Relaxed surfaces of HfCu2Ni3 (R3m)

Miller indices refer to the conventional cell with roughly a = 4.7 Å, c = 11.6 Å. A slab's termination, or an adsorbate's site, needn't be the most stable one. Unless it was free, the lattice is the bulk crystal's, which may come from another functional.

A (0001) slab (6 Cu, 3 Hf and 9 Ni atoms), relaxed in r2SCAN with the first 9 atoms held:
18
Lattice="4.74 0 0 -2.37 4.1049 0 0 0 25.022" pbc="T T F"
Cu 0 0 6.538
Cu 2.37 1.368 6.565
Hf 0 2.737 7.34
Ni 1.186 0.685 8.603
Ni 3.554 0.685 8.603
Ni 2.37 2.735 8.603
Cu 0 2.737 10.071
Cu 0 0 10.529
Hf 2.37 1.368 11.048
Ni 0 1.379 12.438
Ni -1.176 3.416 12.438
Ni 1.176 3.416 12.438
Cu 2.37 1.368 13.901
Cu 0 2.737 14.343
Hf 0 0 14.839
Ni 2.37 0.021 16.22
Ni 1.203 2.042 16.22
Ni 3.537 2.042 16.22

A (0001) slab (6 Cu, 3 Hf and 9 Ni atoms), relaxed in r2SCAN with the first 9 atoms held:
18
Lattice="4.74 0 0 -2.37 4.1049 0 0 0 25.022" pbc="T T F"
Ni 2.37 0.021 6.293
Ni 1.203 2.042 6.293
Ni 3.537 2.042 6.293
Hf 0 0 7.674
Cu 0 2.737 8.169
Cu 2.37 1.368 8.614
Ni 0 1.377 10.071
Ni -1.177 3.416 10.071
Ni 1.177 3.416 10.071
Hf 2.37 1.368 11.434
Cu 0 0 11.999
Cu 0 2.737 12.429
Ni 1.188 0.686 13.911
Ni 3.552 0.686 13.911
Ni 2.37 2.733 13.911
Hf 0 2.737 15.172
Cu 0 0 15.972
Cu 2.37 1.368 15.95

A (0001) slab with H added as an adsorbate (18 Cu, 1 H, 9 Hf and 27 Ni atoms), relaxed in r2SCAN with the first 27 atoms held:
55
Lattice="0 8.2098 0 -7.1099 4.1049 0 0 0 25.022" pbc="T T F"
Ni -3.537 2.042 6.293
Ni -1.203 2.042 6.293
Ni -4.74 4.126 6.293
Ni 0 4.126 6.293
Ni -5.907 6.147 6.293
Ni -3.573 6.147 6.293
Ni -1.167 6.147 6.293
Ni -2.37 8.231 6.293
Ni -5.943 10.252 6.293
Hf 0 0 7.674
Hf -2.37 4.105 7.674
Hf -4.74 8.21 7.674
Cu -4.74 2.737 8.169
Cu 0 2.737 8.169
Cu -2.37 6.842 8.169
Cu -2.37 1.368 8.614
Cu -4.74 5.473 8.614
Cu 0 5.473 8.614
Ni 0 1.377 10.071
Ni -5.917 3.416 10.071
Ni -3.563 3.416 10.071
Ni -1.177 3.416 10.071
Ni -2.37 5.482 10.071
Ni -5.932 7.521 10.071
Ni -3.547 7.521 10.071
Ni -1.193 7.521 10.071
Ni -4.74 9.587 10.071
Hf -4.742 5.47 11.433
Hf -0.004 5.474 11.436
Hf -2.368 9.574 11.439
Cu -0.004 0.018 11.997
Cu -2.358 4.104 12.004
Cu -4.743 8.209 11.996
Cu -0.006 2.732 12.433
Cu -2.383 6.837 12.417
Cu -4.74 10.94 12.435
Ni -2.37 2.711 13.906
Ni -5.927 4.762 13.922
Ni -3.566 4.763 13.904
Ni -1.179 4.771 13.943
Ni -4.753 6.815 13.891
Ni -0.007 6.808 13.851
Ni -5.932 8.874 13.916
Ni -3.556 8.879 13.905
Ni -1.184 8.868 13.935
Hf -2.389 6.821 15.146
Hf -0.019 2.711 15.174
Hf -4.777 10.924 15.195
Cu -4.731 5.481 15.943
Cu -2.374 9.553 15.944
Cu -2.383 4.082 15.964
Cu -4.73 8.156 15.963
Cu -7.08 9.582 15.985
Cu -7.084 12.268 16.015
H -6.264 10.901 16.766

A (0001) slab with H added as an adsorbate (18 Cu, 1 H, 9 Hf and 27 Ni atoms), relaxed in r2SCAN with the first 27 atoms held:
55
Lattice="0 8.2098 0 -7.1099 4.1049 0 0 0 25.022" pbc="T T F"
Cu 0 0 6.538
Cu -2.37 4.105 6.538
Cu -4.74 8.21 6.538
Cu -2.37 1.368 6.565
Cu -4.74 5.473 6.565
Cu 0 5.473 6.565
Hf -4.74 2.737 7.34
Hf 0 2.737 7.34
Hf -2.37 6.842 7.34
Ni -1.186 0.685 8.603
Ni -2.37 2.735 8.603
Ni -5.924 4.79 8.603
Ni -3.556 4.79 8.603
Ni -1.184 4.79 8.603
Ni -4.74 6.84 8.603
Ni 0 6.84 8.603
Ni -5.926 8.895 8.603
Ni -3.554 8.895 8.603
Cu -4.74 2.737 10.071
Cu 0 2.737 10.071
Cu -2.37 6.842 10.071
Cu 0 0 10.529
Cu -2.37 4.105 10.529
Cu -4.74 8.21 10.529
Hf -2.37 1.368 11.048
Hf -4.74 5.473 11.048
Hf 0 5.473 11.048
Ni 0.001 1.378 12.438
Ni -5.916 3.416 12.437
Ni -3.563 3.416 12.438
Ni -1.176 3.416 12.439
Ni -2.37 5.483 12.438
Ni -5.933 7.52 12.438
Ni -3.546 7.521 12.437
Ni -1.193 7.521 12.44
Ni -4.74 9.587 12.44
Cu -2.372 1.369 13.892
Cu -4.741 5.474 13.885
Cu -0.001 5.474 13.892
Cu -4.741 2.751 14.344
Cu -7.101 6.836 14.343
Cu -2.383 6.836 14.344
Hf -2.368 4.104 14.838
Hf -4.742 8.214 14.839
Hf -0.005 8.209 14.839
Ni -1.212 2.049 16.208
Ni -0.01 4.13 16.208
Ni -1.163 6.154 16.208
Ni -2.364 8.234 16.209
Ni -5.943 10.245 16.209
Ni -3.541 10.245 16.208
Ni -4.743 4.104 16.258
Ni -5.928 6.159 16.256
Ni -3.555 6.161 16.258
H -4.742 5.475 17.226

A (0001) slab with N added as an adsorbate (18 Cu, 9 Hf, 1 N and 27 Ni atoms), relaxed in r2SCAN with the first 27 atoms held:
55
Lattice="0 8.2098 0 -7.1099 4.1049 0 0 0 25.022" pbc="T T F"
Cu 0 0 6.538
Cu -2.37 4.105 6.538
Cu -4.74 8.21 6.538
Cu -2.37 1.368 6.565
Cu -4.74 5.473 6.565
Cu 0 5.473 6.565
Hf -4.74 2.737 7.34
Hf 0 2.737 7.34
Hf -2.37 6.842 7.34
Ni -1.186 0.685 8.603
Ni -2.37 2.735 8.603
Ni -5.924 4.79 8.603
Ni -3.556 4.79 8.603
Ni -1.184 4.79 8.603
Ni -4.74 6.84 8.603
Ni 0 6.84 8.603
Ni -5.926 8.895 8.603
Ni -3.554 8.895 8.603
Cu -4.74 2.737 10.071
Cu 0 2.737 10.071
Cu -2.37 6.842 10.071
Cu 0 0 10.529
Cu -2.37 4.105 10.529
Cu -4.74 8.21 10.529
Hf -2.37 1.368 11.048
Hf -4.74 5.473 11.048
Hf 0 5.473 11.048
Ni -0.001 1.375 12.44
Ni -5.919 3.417 12.44
Ni -3.561 3.417 12.44
Ni -1.17 3.412 12.442
Ni -2.369 5.48 12.44
Ni -5.931 7.523 12.44
Ni -3.549 7.523 12.44
Ni -1.2 7.517 12.442
Ni -4.74 9.595 12.442
Cu -2.37 1.368 13.891
Cu -4.74 5.473 13.87
Cu 0 5.473 13.891
Cu -4.74 2.783 14.347
Cu -7.07 6.818 14.347
Cu -2.41 6.818 14.347
Hf -2.358 4.098 14.84
Hf -4.74 8.224 14.84
Hf -0.012 8.203 14.84
Ni -1.215 2.04 16.19
Ni -0.004 4.137 16.19
Ni -1.155 6.145 16.19
Ni -2.366 8.242 16.19
Ni -5.951 10.243 16.19
Ni -3.529 10.243 16.19
Ni -4.74 4.056 16.369
Ni -5.968 6.182 16.369
Ni -3.512 6.182 16.369
N -4.74 5.473 17.361
